Relaxed surfaces of AgO5Y2Al (P-6m2)

Miller indices refer to the conventional cell with roughly a = 3.5 Å, c = 11.9 Å. A slab's termination, or an adsorbate's site, needn't be the most stable one. Unless it was free, the lattice is the bulk crystal's, which may come from another functional.

A (10-10) slab (4 Ag, 4 Al, 20 O and 8 Y atoms), relaxed in r2SCAN with the first 12 atoms held:
36
Lattice="3.48 0 0 0 11.8697 0 0 0 26.3506" pbc="T T F"
Y 0 3.115 11.668
O 0 5.935 11.668
Y 0 8.755 11.668
O 1.74 4.141 12.673
Al 1.74 5.935 12.673
O 1.74 7.729 12.673
Ag 0 0 13.678
O 0 2.06 13.678
O 0 9.81 13.678
Y 1.74 3.115 14.682
O 1.74 5.935 14.682
Y 1.74 8.755 14.682
Ag 0 0 7.883
O 0 2.057 7.854
O 0 9.813 7.854
Y 1.74 3.101 8.653
Y 1.74 8.768 8.653
O 1.74 5.935 8.947
O 0 4.102 9.732
Al 0 5.935 9.666
O 0 7.767 9.732
Ag 1.74 0 10.614
O 1.74 2.059 10.718
O 1.74 9.81 10.718
Al 0 5.935 15.538
O 0 4.136 15.721
O 0 7.734 15.721
Ag 1.74 0 16.636
O 1.74 2.118 16.887
O 1.74 9.752 16.887
O 0 5.935 17.507
Y 0 3.282 17.73
Y 0 8.588 17.73
Al 1.74 5.935 18.31
O 1.74 4.273 18.788
O 1.74 7.597 18.788

A (11-20) slab (6 Ag, 6 Al, 30 O and 12 Y atoms), relaxed in r2SCAN with the first 18 atoms held:
54
Lattice="6.0276 0 0 0 11.8697 0 0 0 24.0001" pbc="T T F"
Ag 3.014 0 11.13
O 3.014 2.06 11.13
Y 5.023 3.115 11.13
O 1.005 4.141 11.13
Al 1.005 5.935 11.13
O 5.023 5.935 11.13
O 1.005 7.729 11.13
Y 5.023 8.755 11.13
O 3.014 9.81 11.13
Ag 0 0 12.87
O 0 2.06 12.87
Y 2.009 3.115 12.87
O 4.018 4.141 12.87
O 2.009 5.935 12.87
Al 4.018 5.935 12.87
O 4.018 7.729 12.87
Y 2.009 8.755 12.87
O 0 9.81 12.87
O 1.089 4.259 7.583
O 1.089 7.61 7.583
O 3.363 2.055 7.694
Y 5.03 3.421 7.744
Y 5.03 8.448 7.744
O 3.363 9.814 7.694
Ag 3.335 0 7.765
Al 0.911 5.935 8.085
O 5.113 5.935 8.085
O 5.991 2.126 9.244
Y 2.047 2.974 9.232
Y 2.047 8.896 9.232
O 5.991 9.744 9.244
Ag 5.893 0 9.297
O 3.945 4.133 9.451
O 2.024 5.935 9.544
O 3.945 7.737 9.451
Al 3.988 5.935 9.557
Al 0.974 5.935 14.443
O 0.931 4.133 14.549
O 5.037 5.935 14.456
O 0.931 7.737 14.549
Ag 2.879 0 14.703
O 2.977 2.126 14.756
Y 5.061 2.974 14.768
Y 5.061 8.896 14.768
O 2.977 9.744 14.756
O 2.1 5.935 15.915
Al 3.925 5.935 15.915
Ag 0.321 0 16.235
O 0.349 2.055 16.306
Y 2.016 3.421 16.256
Y 2.016 8.448 16.256
O 0.349 9.814 16.306
O 4.103 4.259 16.417
O 4.103 7.61 16.417

A (21-30) slab (9 Ag, 9 Al, 45 O and 18 Y atoms), relaxed in r2SCAN with the first 27 atoms held:
81
Lattice="9.2073 0 0 0 11.8697 0 0 0 25.1723" pbc="T T F"
Ag 8.55 0 11.067
O 8.55 2.06 11.067
O 8.55 9.81 11.067
Y 1.315 3.115 11.447
O 1.315 5.935 11.447
Y 1.315 8.755 11.447
O 3.288 4.141 11.827
Al 3.288 5.935 11.827
O 3.288 7.729 11.827
Ag 5.261 0 12.206
O 5.261 2.06 12.206
O 5.261 9.81 12.206
Y 7.234 3.115 12.586
O 7.234 5.935 12.586
Y 7.234 8.755 12.586
O 0 4.141 12.966
Al 0 5.935 12.966
O 0 7.729 12.966
Ag 1.973 0 13.346
O 1.973 2.06 13.346
O 1.973 9.81 13.346
Y 3.946 3.115 13.725
O 3.946 5.935 13.725
Y 3.946 8.755 13.725
O 5.919 4.141 14.105
Al 5.919 5.935 14.105
O 5.919 7.729 14.105
O 0.187 2.106 7.739
O 0.187 9.763 7.739
Ag 0.144 0 7.817
Y 1.927 3.359 8.119
Y 1.927 8.511 8.119
O 3.97 4.262 8.299
O 3.97 7.608 8.299
O 1.904 5.935 8.411
Al 3.687 5.935 8.745
Ag 6.048 0 9.026
O 6.03 2.011 8.954
O 6.03 9.858 8.954
Y 7.907 2.999 9.135
Y 7.907 8.871 9.135
O 7.994 5.935 9.453
O 0.622 4.1 9.619
O 0.622 7.77 9.619
Al 0.575 5.935 9.692
Ag 2.572 0 9.811
O 2.62 2.12 9.802
O 2.62 9.749 9.802
Y 4.652 3.152 10.155
Y 4.652 8.717 10.155
O 4.513 5.935 10.394
O 6.575 4.137 10.724
Al 6.713 5.935 10.713
O 6.575 7.733 10.724
Ag 7.773 0 14.525
O 7.825 2.072 14.652
O 0.697 5.935 14.732
O 7.825 9.798 14.652
Y 0.661 2.969 14.978
Y 0.661 8.901 14.978
Al 2.641 5.935 15.086
O 2.58 4.133 15.191
O 2.58 7.736 15.191
Ag 4.532 0 15.599
O 4.653 2.172 15.797
O 4.653 9.697 15.797
O 6.553 5.935 15.851
Y 6.616 3.339 16.047
Al 8.569 5.935 15.973
Y 6.616 8.53 16.047
O 8.599 4.266 16.425
O 8.599 7.604 16.425
Ag 1.688 0 16.674
O 1.671 2.05 16.762
O 3.458 5.935 16.763
O 1.671 9.819 16.762
Y 3.322 3.369 17.047
Y 3.322 8.5 17.047
Al 5.198 5.935 17.189
O 5.346 4.263 17.677
O 5.346 7.606 17.677
